Relaxed structures from a DFT study of Ti on Si's site at the double Shockley stacking fault (6,2) on (0001) in SiC (P63mc); 4H polytype

They can include metastable forms, forms that only their symmetry keeps from distorting, and reference structures, such as a clean host or a free molecule. Many lattices were held, and may come from another functional. Learned potentials proposed many of the starting structures, and made any amorphous part.

A periodic cell with the fault and a point defect at one site (144 C, 143 Si and 1 Ti atoms), relaxed in r2SCAN:
288
Lattice="9.2277 -5.3276 0 0 10.6552 0 -1.538 0.8879 30.1994" pbc="T T T"
Si 4.614 -2.664 0.01
Si 7.69 -2.664 0.011
Si 0 0 0.01
Si 3.076 0 0.01
Si 6.152 0 0.01
Si 1.538 2.664 0.01
Si 4.614 2.664 0.01
Si 7.69 2.664 0.011
Si 0 5.328 0.011
Si 3.076 5.328 0.011
Si 6.152 5.327 0.011
Si 1.538 7.991 0.01
C 4.615 -2.665 1.896
C 7.691 -2.665 1.896
C 0.001 -0.001 1.896
C 3.077 -0.001 1.896
C 6.153 -0.001 1.896
C 1.539 2.663 1.896
C 4.615 2.663 1.896
C 7.691 2.663 1.896
C 0.001 5.327 1.896
C 3.077 5.327 1.896
C 6.153 5.327 1.896
C 1.539 7.991 1.896
Si 7.691 -4.44 2.527
Si 3.077 -1.777 2.527
Si 6.153 -1.777 2.527
Si 1.539 0.887 2.527
Si 4.615 0.887 2.527
Si 7.691 0.887 2.527
Si 0.001 3.551 2.527
Si 3.077 3.551 2.527
Si 6.153 3.551 2.527
Si 1.539 6.215 2.527
Si 4.615 6.215 2.527
Si 0.001 8.879 2.527
C 7.691 -4.441 4.419
C 3.077 -1.777 4.418
C 6.153 -1.777 4.419
C 1.539 0.887 4.418
C 4.615 0.887 4.419
C 7.691 0.887 4.419
C 0.001 3.551 4.419
C 3.077 3.551 4.419
C 6.153 3.551 4.419
C 1.539 6.215 4.419
C 4.615 6.215 4.419
C 0.001 8.878 4.418
Si 4.615 -2.665 5.043
Si 7.691 -2.665 5.042
Si 0.001 -0.001 5.042
Si 3.077 -0.001 5.042
Si 6.153 -0.001 5.043
Si 1.539 2.663 5.042
Si 4.615 2.663 5.042
Si 7.691 2.663 5.043
Si 0.001 5.327 5.042
Si 3.077 5.327 5.043
Si 6.153 5.327 5.042
Si 1.539 7.991 5.042
C 4.615 -2.664 6.928
C 7.69 -2.664 6.928
C 0.001 -0.001 6.928
C 3.077 -0.001 6.928
C 6.152 -0.001 6.928
C 1.539 2.663 6.928
C 4.615 2.663 6.928
C 7.69 2.663 6.928
C 0.001 5.327 6.928
C 3.077 5.327 6.928
C 6.152 5.327 6.928
C 1.539 7.991 6.928
Si 6.153 -3.552 7.559
Si 1.539 -0.888 7.558
Si 4.615 -0.888 7.559
Si 7.691 -0.888 7.559
Si 0.001 1.775 7.559
Si 3.077 1.775 7.559
Si 6.152 1.775 7.559
Si 1.539 4.439 7.559
Si 4.615 4.439 7.559
Si 7.69 4.439 7.559
Si 0.001 7.103 7.559
Si 3.077 7.103 7.559
C 1.538 -0.888 9.45
C 6.152 -3.552 9.45
C 4.615 -0.889 9.451
C 7.69 -0.888 9.45
C 0.001 1.775 9.45
C 3.076 1.775 9.45
C 6.152 1.775 9.45
C 1.539 4.439 9.451
C 4.614 4.439 9.45
C 7.69 4.439 9.451
C 0 7.103 9.45
C 3.077 7.103 9.45
Si 4.615 -2.665 10.075
Si 7.691 -2.665 10.074
Si 0.001 -0.001 10.075
Si 3.076 -0.001 10.075
Si 6.153 -0.001 10.075
Si 1.539 2.663 10.075
Si 4.614 2.663 10.074
Si 7.69 2.663 10.075
Si 0 5.327 10.075
Si 3.077 5.327 10.075
Si 6.152 5.327 10.075
Si 1.539 7.991 10.074
C 4.615 -2.665 11.961
C 7.691 -2.665 11.959
C 0.001 -0.001 11.961
C 3.077 -0.001 11.961
C 6.153 -0.001 11.961
C 1.538 2.663 11.961
C 4.614 2.663 11.959
C 7.69 2.663 11.961
C 0.001 5.328 11.961
C 3.076 5.328 11.961
C 6.152 5.327 11.961
C 1.539 7.992 11.959
Si 7.69 -4.44 12.587
Si 3.077 -1.777 12.587
Si 6.154 -1.777 12.586
Si 1.539 0.887 12.587
Si 4.615 0.887 12.587
Si 7.69 0.888 12.589
Si 0.001 3.551 12.587
Si 3.077 3.551 12.587
Si 6.151 3.55 12.586
Si 1.539 6.217 12.586
Si 4.614 6.215 12.589
Si 0.001 8.879 12.587
C 3.078 -1.776 14.473
C 6.157 -1.779 14.472
C 1.539 0.887 14.475
C 4.615 0.887 14.473
C 7.691 0.887 14.477
C 6.149 3.549 14.472
C 0.001 3.552 14.473
C 3.076 3.552 14.473
C 1.539 6.219 14.472
C 4.615 6.215 14.477
C 7.69 6.214 14.473
C 0 8.879 14.473
Si 6.154 -3.553 15.102
Si 1.539 -0.889 15.099
Si 4.619 -0.891 15.094
Si 7.692 -0.889 15.102
Si 0 1.776 15.099
Si 3.077 1.776 15.099
Si 6.151 1.774 15.102
Si 1.539 4.445 15.094
Si 4.613 4.438 15.102
Si 7.686 4.436 15.094
Si 0.001 7.104 15.102
Si 3.077 7.104 15.102
C 6.155 -3.554 16.991
C 1.539 -0.889 16.988
C 4.625 -0.894 16.975
C 7.693 -0.889 16.991
C 0 1.776 16.987
C 3.077 1.776 16.988
C 6.151 1.773 16.991
C 4.612 4.438 16.991
C 7.68 4.433 16.975
C 1.539 4.451 16.975
C 0 7.106 16.991
C 3.077 7.106 16.991
Si 4.618 -2.666 17.617
Si 7.691 -2.665 17.618
Si 3.089 -0.007 17.6
Si 6.155 -0.003 17.617
Si 1.539 2.677 17.6
Si 4.614 2.663 17.618
Si 7.687 2.662 17.617
Si 0.001 5.331 17.617
Si 3.076 5.331 17.617
Si 6.15 5.325 17.617
Si 1.539 7.992 17.618
Si -0.011 10.648 17.6
C 7.69 -2.664 19.507
C 3.168 -0.053 19.467
C 6.166 -0.003 19.507
C 4.614 2.664 19.507
C 7.68 2.653 19.507
C 1.538 2.77 19.467
C -0.005 5.342 19.506
C 3.081 5.342 19.507
C 6.137 5.325 19.507
C 1.538 7.991 19.507
C 4.624 7.98 19.507
C -0.092 10.602 19.467
Si 6.153 -1.776 20.135
Ti 1.538 0.888 20.137
Si 4.634 0.886 20.134
Si 7.69 0.888 20.135
Si -0.009 3.57 20.133
Si 3.085 3.57 20.133
Si 6.151 3.551 20.134
Si 1.538 6.217 20.134
Si 4.614 6.216 20.135
Si 7.669 6.214 20.133
Si -0.011 8.863 20.134
Si 3.087 8.862 20.134
C 7.687 -4.439 22.024
C 6.151 -1.775 22.023
C 4.615 0.889 22.024
C 7.689 0.888 22.023
C -0.002 3.554 22.024
C 3.077 3.554 22.024
C 6.152 3.553 22.023
C 1.537 6.216 22.023
C 4.613 6.216 22.023
C -0.001 8.878 22.024
C 3.076 8.878 22.024
C 1.537 0.889 22.141
Si 6.149 -3.551 22.657
Si 4.613 -0.887 22.657
Si 7.688 -0.886 22.657
Si -0.011 1.782 22.675
Si 3.085 1.782 22.675
Si 6.153 1.777 22.657
Si 1.537 4.44 22.656
Si 4.615 4.442 22.657
Si 7.689 4.44 22.657
Si -0.001 7.102 22.657
Si 3.076 7.102 22.657
Si 1.537 9.756 22.675
C 6.15 -3.551 24.55
C 7.688 -0.886 24.55
C 6.153 1.777 24.55
C 4.615 4.441 24.55
C -0.001 7.102 24.55
C 3.076 7.102 24.55
C 4.612 -0.887 24.55
C -0.01 1.782 24.565
C 3.085 1.782 24.565
C 1.538 4.439 24.55
C 7.691 4.441 24.55
C 1.537 9.757 24.565
Si 6.151 -1.775 25.175
Si 1.538 0.888 25.173
Si 4.618 0.889 25.18
Si 7.689 0.888 25.175
Si -0.002 3.556 25.18
Si 3.078 3.555 25.18
Si 6.152 3.552 25.175
Si 1.538 6.215 25.175
Si 4.614 6.216 25.175
Si 7.686 6.216 25.18
Si -0.002 8.876 25.18
Si 3.077 8.876 25.18
C 3.078 -1.777 27.065
C 6.152 -1.776 27.061
C 1.538 0.888 27.061
C 4.616 0.887 27.065
C 7.69 0.888 27.062
C 0 3.554 27.064
C 3.076 3.554 27.065
C 6.151 3.552 27.061
C 1.538 6.216 27.061
C 4.614 6.216 27.062
C 7.688 6.215 27.064
C -0.002 8.878 27.065
Si 4.615 -2.664 27.695
Si 7.69 -2.664 27.694
Si 0 0 27.693
Si 3.076 0 27.694
Si 6.153 -0.001 27.695
Si 1.538 2.664 27.694
Si 4.614 2.664 27.694
Si 7.689 2.664 27.695
Si 0 5.329 27.695
Si 3.076 5.329 27.695
Si 6.151 5.327 27.695
Si 1.538 7.992 27.694
C 4.615 -2.664 29.586
C 7.69 -2.664 29.586
C 0 0 29.585
C 3.076 0 29.586
C 6.153 -0.001 29.586
C 1.538 2.664 29.586
C 4.614 2.664 29.586
C 7.689 2.663 29.586
C 0 5.328 29.586
C 3.076 5.328 29.586
C 6.151 5.327 29.586
C 1.538 7.991 29.586

A periodic cell with the fault and a point defect at one site (144 C, 143 Si and 1 Ti atoms), relaxed in r2SCAN:
288
Lattice="9.2277 -5.3276 0 0 10.6552 0 -1.538 0.8879 30.1994" pbc="T T T"
Si 4.618 -2.665 0.003
Si 7.691 -2.664 0.005
Si 6.156 -0.002 0.003
Si 4.614 2.664 0.005
Si 7.687 2.662 0.004
Si 0.001 5.332 0.004
Si 3.076 5.332 0.004
Si 6.149 5.325 0.004
Si 1.538 7.993 0.005
C 7.692 -2.664 1.894
C 3.171 -0.054 1.855
C 6.169 -0.003 1.892
C 4.614 2.664 1.894
C 7.68 2.652 1.892
C 1.539 2.773 1.856
C -0.004 5.343 1.892
C 3.082 5.343 1.892
C 6.137 5.324 1.892
C 1.539 7.992 1.894
C 4.626 7.98 1.892
C -0.093 10.601 1.855
Si 6.155 -1.777 2.525
Ti 1.539 0.888 2.527
Si 4.636 0.884 2.524
Si 7.691 0.888 2.526
Si -0.006 3.572 2.524
Si 3.084 3.572 2.524
Si 6.151 3.551 2.525
Si 1.539 6.218 2.525
Si 4.615 6.216 2.526
Si 7.67 6.211 2.524
Si -0.013 8.863 2.524
Si 3.091 8.864 2.524
C 3.08 -1.778 4.42
C 6.153 -1.776 4.419
C 4.619 0.887 4.42
C 7.691 0.888 4.42
C 0.001 3.556 4.421
C 3.078 3.556 4.421
C 6.153 3.552 4.419
C 1.539 6.216 4.419
C 4.615 6.216 4.42
C 7.687 6.214 4.421
C -0.002 8.878 4.42
C 1.539 0.888 4.524
Si 4.617 -2.665 5.047
Si 7.69 -2.663 5.045
Si 6.156 -0.001 5.047
Si 4.615 2.664 5.045
Si 7.689 2.663 5.047
Si 0.001 5.331 5.047
Si 3.077 5.331 5.047
Si 6.15 5.327 5.047
Si 1.539 7.992 5.045
Si 3.089 -0.006 5.062
Si 1.539 2.678 5.062
Si -0.011 10.649 5.062
C 4.616 -2.664 6.933
C 7.691 -2.664 6.932
C 3.085 -0.004 6.946
C 6.154 -0.001 6.933
C 1.538 2.674 6.946
C 4.614 2.664 6.931
C 7.688 2.664 6.933
C 0.001 5.33 6.933
C 3.076 5.33 6.933
C 6.151 5.327 6.933
C 1.538 7.993 6.932
C -0.008 10.651 6.946
Si 6.153 -3.552 7.565
Si 1.539 -0.888 7.568
Si 4.62 -0.89 7.571
Si 7.692 -0.887 7.565
Si 0 1.777 7.567
Si 3.077 1.777 7.568
Si 6.151 1.775 7.565
Si 1.538 4.446 7.571
Si 4.613 4.44 7.565
Si 7.685 4.437 7.571
Si 0 7.106 7.564
Si 3.077 7.106 7.565
C 6.153 -3.552 9.457
C 1.538 -0.888 9.459
C 4.617 -0.889 9.462
C 7.691 -0.887 9.457
C 0 1.777 9.459
C 3.076 1.777 9.459
C 6.151 1.776 9.457
C 1.538 4.443 9.461
C 4.613 4.44 9.457
C 7.687 4.439 9.462
C 0 7.105 9.457
C 3.077 7.105 9.457
Si 4.615 -2.664 10.083
Si 7.69 -2.663 10.082
Si 0 0 10.083
Si 3.077 0 10.083
Si 6.154 0 10.083
Si 1.538 2.665 10.083
Si 4.614 2.665 10.083
Si 7.689 2.664 10.083
Si 0 5.329 10.083
Si 3.077 5.33 10.083
Si 6.151 5.328 10.083
Si 1.538 7.992 10.082
C 4.614 -2.664 11.969
C 7.69 -2.663 11.969
C 0 0 11.969
C 3.077 0 11.969
C 6.153 0.001 11.969
C 1.538 2.664 11.969
C 4.614 2.664 11.969
C 7.69 2.664 11.969
C 0 5.328 11.969
C 3.077 5.329 11.969
C 6.152 5.328 11.969
C 1.538 7.992 11.969
Si 7.69 -4.439 12.595
Si 3.076 -1.776 12.595
Si 6.152 -1.775 12.595
Si 1.538 0.888 12.595
Si 4.615 0.888 12.595
Si 7.69 0.888 12.596
Si 0 3.552 12.595
Si 3.076 3.552 12.595
Si 6.152 3.552 12.596
Si 1.538 6.216 12.595
Si 4.614 6.216 12.597
Si 0 8.879 12.595
C 7.69 -4.44 14.482
C 3.076 -1.776 14.482
C 6.152 -1.776 14.482
C 1.538 0.888 14.482
C 4.614 0.888 14.482
C 7.69 0.888 14.483
C 0 3.552 14.482
C 3.076 3.552 14.482
C 6.152 3.552 14.482
C 1.538 6.216 14.482
C 4.614 6.216 14.483
C 0 8.879 14.482
Si 6.152 -3.552 15.108
Si 1.538 -0.888 15.108
Si 4.614 -0.888 15.108
Si 7.69 -0.888 15.108
Si 0 1.776 15.108
Si 3.076 1.776 15.108
Si 6.152 1.776 15.108
Si 1.538 4.44 15.108
Si 4.614 4.44 15.108
Si 7.69 4.44 15.108
Si 0 7.104 15.108
Si 3.076 7.104 15.108
C 6.152 -3.552 16.995
C 1.538 -0.888 16.995
C 4.614 -0.888 16.995
C 7.69 -0.888 16.995
C 0 1.776 16.995
C 3.076 1.776 16.995
C 6.152 1.776 16.995
C 1.538 4.44 16.995
C 4.614 4.44 16.995
C 7.69 4.44 16.995
C 0 7.104 16.995
C 3.076 7.104 16.995
Si 4.614 -2.664 17.621
Si 7.69 -2.664 17.621
Si 0 0 17.621
Si 3.076 0 17.62
Si 6.152 0 17.621
Si 1.538 2.664 17.621
Si 4.614 2.664 17.621
Si 7.69 2.664 17.62
Si 0 5.328 17.62
Si 3.076 5.328 17.621
Si 6.152 5.328 17.62
Si 1.538 7.991 17.621
C 4.613 -2.663 19.507
C 7.689 -2.663 19.507
C -0.001 0 19.507
C 3.075 0.001 19.507
C 6.151 0 19.507
C 1.537 2.664 19.507
C 4.613 2.664 19.507
C 7.689 2.664 19.507
C -0.001 5.328 19.507
C 3.075 5.328 19.507
C 6.151 5.328 19.507
C 1.537 7.992 19.507
Si 7.689 -4.439 20.133
Si 3.075 -1.775 20.132
Si 6.151 -1.775 20.133
Si 1.537 0.888 20.133
Si 4.613 0.889 20.133
Si 7.689 0.888 20.132
Si -0.001 3.552 20.133
Si 3.075 3.552 20.133
Si 6.151 3.553 20.132
Si 1.537 6.216 20.132
Si 4.613 6.216 20.132
Si -0.001 8.88 20.133
C 7.689 -4.439 22.019
C 3.075 -1.775 22.018
C 6.151 -1.775 22.019
C 1.537 0.889 22.019
C 4.612 0.889 22.018
C 7.689 0.889 22.018
C -0.001 3.552 22.019
C 3.074 3.553 22.019
C 6.15 3.553 22.018
C 1.536 6.216 22.018
C 4.613 6.216 22.018
C -0.001 8.88 22.018
Si 6.151 -3.551 22.65
Si 1.537 -0.887 22.649
Si 4.613 -0.887 22.649
Si 7.689 -0.887 22.649
Si -0.001 1.777 22.65
Si 3.075 1.777 22.65
Si 6.151 1.777 22.648
Si 1.537 4.441 22.65
Si 4.613 4.441 22.649
Si 7.688 4.44 22.649
Si -0.001 7.104 22.649
Si 3.075 7.104 22.648
C 6.151 -3.551 24.542
C 1.537 -0.887 24.541
C 4.613 -0.887 24.541
C 7.689 -0.887 24.541
C -0.001 1.777 24.542
C 3.075 1.777 24.542
C 6.151 1.777 24.539
C 1.537 4.441 24.542
C 4.613 4.441 24.541
C 7.689 4.44 24.541
C -0.001 7.104 24.541
C 3.075 7.104 24.539
Si 7.689 -4.439 25.166
Si 3.075 -1.776 25.164
Si 6.151 -1.775 25.166
Si 1.537 0.889 25.166
Si 4.614 0.889 25.164
Si 7.688 0.889 25.164
Si -0.001 3.552 25.166
Si 3.075 3.553 25.166
Si 6.151 3.551 25.164
Si 1.538 6.217 25.164
Si 4.612 6.217 25.164
Si -0.001 8.88 25.165
C 4.616 0.889 27.049
C 7.688 0.89 27.049
C 6.151 3.55 27.049
C 1.539 6.218 27.049
C 4.611 6.216 27.049
C 3.077 8.878 27.049
C 7.688 -4.44 27.052
C 6.151 -1.775 27.052
C 1.539 0.888 27.052
C 0 3.554 27.052
C 3.076 3.553 27.052
C 0 8.879 27.052
Si 4.614 -2.664 27.684
Si 7.689 -2.663 27.683
Si 0 -0.001 27.683
Si 3.081 -0.002 27.677
Si 6.153 0.001 27.684
Si 1.539 2.665 27.683
Si 4.613 2.663 27.684
Si 7.689 2.665 27.684
Si 0 5.334 27.677
Si 3.075 5.328 27.684
Si 6.147 5.325 27.677
Si 1.539 7.993 27.684
C 4.616 -2.666 29.578
C 7.69 -2.663 29.576
C 0.001 0 29.576
C 3.087 -0.006 29.563
C 6.155 0 29.578
C 1.539 2.664 29.576
C 4.612 2.662 29.578
C 7.689 2.667 29.578
C 0 5.34 29.564
C 3.073 5.327 29.578
C 6.142 5.322 29.564
C 1.539 7.995 29.578
Si 1.551 0.881 30.187
Si 0 3.566 30.188
Si 7.678 6.209 30.187

A periodic cell with the fault and a point defect at one site (144 C, 143 Si and 1 Ti atoms), relaxed in r2SCAN:
288
Lattice="9.2277 -5.3276 0 0 10.6552 0 -1.538 0.8879 30.1994" pbc="T T T"
Si 4.616 -2.664 0.007
Si 7.681 -2.641 0.007
Si 3.102 -0.002 0.007
Si 6.153 0 0.011
Si 7.677 2.644 0.007
Si 1.55 2.687 0.007
Si 4.614 2.664 0.007
Si 0.001 5.329 0.007
Si 3.077 5.328 0.011
Si 6.129 5.326 0.007
Si 1.554 7.972 0.007
C 4.615 -2.664 1.895
C 7.689 -2.661 1.895
C 3.081 0.001 1.895
C 6.153 0 1.897
C 1.542 2.667 1.895
C 4.616 2.664 1.895
C 7.69 2.661 1.895
C 0.002 5.328 1.895
C 3.077 5.328 1.897
C 6.15 5.328 1.895
C 1.541 7.988 1.895
C 0.002 0 1.976
Si 7.685 -4.436 2.536
Si 3.078 -1.776 2.528
Si 6.152 -1.774 2.53
Si 1.546 0.892 2.536
Si 4.618 0.889 2.53
Si 7.691 0.886 2.53
Si 0.002 3.552 2.528
Si 3.079 3.553 2.53
Si 6.153 3.552 2.528
Si 1.54 6.214 2.53
Si 4.613 6.216 2.53
Si 0.002 8.872 2.536
C 7.684 -4.436 4.43
C 3.077 -1.775 4.421
C 6.152 -1.775 4.422
C 1.547 0.892 4.43
C 4.617 0.889 4.422
C 7.691 0.886 4.422
C 0.002 3.551 4.421
C 3.079 3.553 4.422
C 6.154 3.552 4.421
C 1.54 6.214 4.422
C 4.614 6.216 4.422
C 0.002 8.871 4.429
Si 4.614 -2.663 5.046
Si 7.689 -2.662 5.049
Si 0.001 0 5.041
Si 3.08 0.001 5.049
Si 6.153 0 5.046
Si 1.541 2.666 5.049
Si 4.616 2.664 5.046
Si 7.691 2.662 5.049
Si 0.001 5.327 5.046
Si 3.077 5.328 5.046
Si 6.151 5.328 5.049
Si 1.54 7.989 5.049
C 4.614 -2.663 6.932
C 7.69 -2.662 6.934
C 0 0 6.93
C 3.077 0 6.934
C 6.152 0.001 6.932
C 1.538 2.666 6.934
C 4.614 2.664 6.932
C 7.689 2.664 6.934
C 0 5.328 6.932
C 3.076 5.328 6.933
C 6.151 5.327 6.934
C 1.54 7.991 6.934
Si 6.152 -3.551 7.564
Si 1.538 -0.887 7.563
Si 4.615 -0.888 7.565
Si 7.69 -0.887 7.564
Si 0 1.776 7.563
Si 3.076 1.776 7.564
Si 6.152 1.776 7.565
Si 1.538 4.441 7.565
Si 4.614 4.44 7.565
Si 7.69 4.44 7.563
Si 0 7.104 7.564
Si 3.077 7.104 7.565
C 6.152 -3.551 9.456
C 1.538 -0.888 9.456
C 4.614 -0.888 9.456
C 7.69 -0.887 9.456
C 0 1.776 9.456
C 3.076 1.776 9.456
C 6.151 1.776 9.456
C 1.538 4.44 9.456
C 4.613 4.44 9.456
C 7.69 4.44 9.456
C 0 7.104 9.456
C 3.076 7.104 9.456
Si 4.614 -2.664 10.081
Si 7.69 -2.663 10.08
Si 0 0 10.08
Si 3.076 0 10.08
Si 6.152 0 10.081
Si 1.538 2.664 10.08
Si 4.614 2.664 10.081
Si 7.69 2.664 10.08
Si 0 5.328 10.081
Si 3.076 5.328 10.081
Si 6.152 5.328 10.08
Si 1.538 7.992 10.08
C 4.614 -2.664 11.967
C 7.69 -2.664 11.967
C 0 0 11.967
C 3.076 0 11.967
C 6.152 0 11.967
C 1.538 2.664 11.967
C 4.614 2.664 11.967
C 7.69 2.664 11.967
C 0 5.328 11.967
C 3.076 5.328 11.967
C 6.152 5.328 11.967
C 1.538 7.992 11.967
Si 7.69 -4.439 12.594
Si 3.076 -1.776 12.593
Si 6.152 -1.776 12.594
Si 1.538 0.888 12.593
Si 4.614 0.888 12.594
Si 7.69 0.888 12.594
Si 0 3.552 12.594
Si 3.076 3.552 12.594
Si 6.152 3.552 12.594
Si 1.538 6.216 12.594
Si 4.614 6.216 12.594
Si 0 8.88 12.594
C 7.69 -4.439 14.481
C 3.076 -1.776 14.48
C 6.152 -1.776 14.481
C 1.538 0.888 14.481
C 4.614 0.888 14.481
C 7.69 0.888 14.481
C 0 3.552 14.481
C 3.076 3.552 14.481
C 6.152 3.552 14.481
C 1.538 6.216 14.481
C 4.614 6.216 14.481
C 0 8.88 14.481
Si 6.152 -3.552 15.107
Si 1.538 -0.888 15.107
Si 4.614 -0.888 15.106
Si 7.69 -0.888 15.107
Si 0 1.776 15.107
Si 3.076 1.776 15.107
Si 6.152 1.776 15.107
Si 1.538 4.44 15.107
Si 4.614 4.44 15.107
Si 7.69 4.44 15.107
Si 0 7.104 15.107
Si 3.076 7.104 15.106
C 6.152 -3.552 16.994
C 1.538 -0.888 16.994
C 4.614 -0.888 16.993
C 7.69 -0.888 16.994
C 0 1.776 16.994
C 3.076 1.776 16.994
C 6.152 1.776 16.993
C 1.538 4.44 16.994
C 4.614 4.44 16.994
C 7.69 4.44 16.994
C 0 7.104 16.994
C 3.076 7.104 16.993
Si 4.614 -2.664 17.62
Si 7.69 -2.663 17.62
Si 0 0 17.62
Si 3.076 0 17.619
Si 6.152 0 17.619
Si 1.538 2.664 17.62
Si 4.614 2.664 17.619
Si 7.69 2.664 17.62
Si 0 5.328 17.619
Si 3.076 5.328 17.62
Si 6.152 5.328 17.62
Si 1.538 7.992 17.619
C 4.614 -2.663 19.506
C 7.689 -2.663 19.507
C -0.001 0.001 19.507
C 3.075 0.001 19.506
C 6.151 0.001 19.506
C 1.537 2.665 19.507
C 4.614 2.665 19.506
C 7.689 2.665 19.506
C 0 5.328 19.506
C 3.076 5.329 19.506
C 6.152 5.328 19.507
C 1.537 7.992 19.506
Si 7.689 -4.439 20.133
Si 3.075 -1.775 20.131
Si 6.151 -1.775 20.132
Si 1.537 0.889 20.133
Si 4.613 0.889 20.131
Si 7.689 0.889 20.131
Si -0.001 3.552 20.133
Si 3.075 3.553 20.131
Si 6.151 3.553 20.133
Si 1.537 6.216 20.131
Si 4.614 6.217 20.133
Si -0.001 8.88 20.132
C 7.689 -4.439 22.019
C 3.075 -1.774 22.017
C 6.151 -1.775 22.019
C 1.537 0.89 22.019
C 4.613 0.889 22.017
C 7.689 0.889 22.017
C -0.001 3.553 22.019
C 3.075 3.553 22.017
C 6.151 3.553 22.019
C 1.537 6.217 22.017
C 4.613 6.217 22.019
C -0.001 8.881 22.019
Si 1.537 -0.887 22.649
Si 4.612 -0.886 22.648
Si 7.689 -0.886 22.649
Si 3.076 1.778 22.648
Si 6.151 1.776 22.648
Si 1.538 4.441 22.648
Si 4.613 4.441 22.649
Si -0.001 7.104 22.648
Si 3.074 7.105 22.648
Si 6.152 -3.551 22.651
Si -0.002 1.777 22.651
Si 7.689 4.442 22.651
C 6.152 -3.551 24.546
C 1.537 -0.887 24.541
C 4.611 -0.886 24.539
C 7.689 -0.887 24.541
C -0.001 1.777 24.546
C 3.077 1.779 24.539
C 6.152 1.775 24.539
C 1.54 4.442 24.539
C 4.614 4.441 24.541
C 7.689 4.441 24.546
C -0.001 7.102 24.539
C 3.074 7.106 24.539
Si 7.69 -4.439 25.176
Si 3.075 -1.774 25.167
Si 6.149 -1.772 25.163
Si 1.541 0.89 25.163
Si 4.614 0.889 25.165
Si 7.69 0.888 25.167
Si 6.151 3.549 25.163
Si 0.003 3.555 25.163
Si 3.077 3.553 25.167
Si 1.538 6.217 25.165
Si 4.61 6.218 25.163
Si 0.001 8.877 25.163
C 6.146 -1.77 27.046
C 1.546 0.892 27.046
C 6.151 3.544 27.046
C 0.007 3.558 27.046
C 4.607 6.219 27.046
C 0.002 8.872 27.046
C 7.69 -4.439 27.079
C 3.076 -1.775 27.054
C 4.614 0.889 27.051
C 7.69 0.888 27.054
C 3.077 3.553 27.054
C 1.539 6.216 27.051
Si 4.614 -2.663 27.685
Si 7.69 -2.636 27.675
Si 0.024 -0.012 27.674
Si 3.081 0.001 27.687
Si 6.15 0.004 27.687
Si 1.539 2.665 27.684
Si 4.613 2.661 27.688
Si 7.69 2.664 27.684
Si 0.003 5.332 27.688
Si 3.073 5.328 27.687
Si 6.13 5.315 27.674
Si 1.541 7.989 27.687
C 7.691 -2.536 29.538
C 0.112 -0.063 29.538
C 6.043 5.264 29.538
C 4.615 -2.664 29.579
C 3.096 -0.002 29.581
C 6.146 0.018 29.581
C 4.604 2.65 29.581
C 1.539 2.664 29.579
C 7.691 2.665 29.579
C 0.008 5.345 29.582
C 3.059 5.325 29.581
C 1.551 7.977 29.581
Ti 7.691 -4.44 30.155
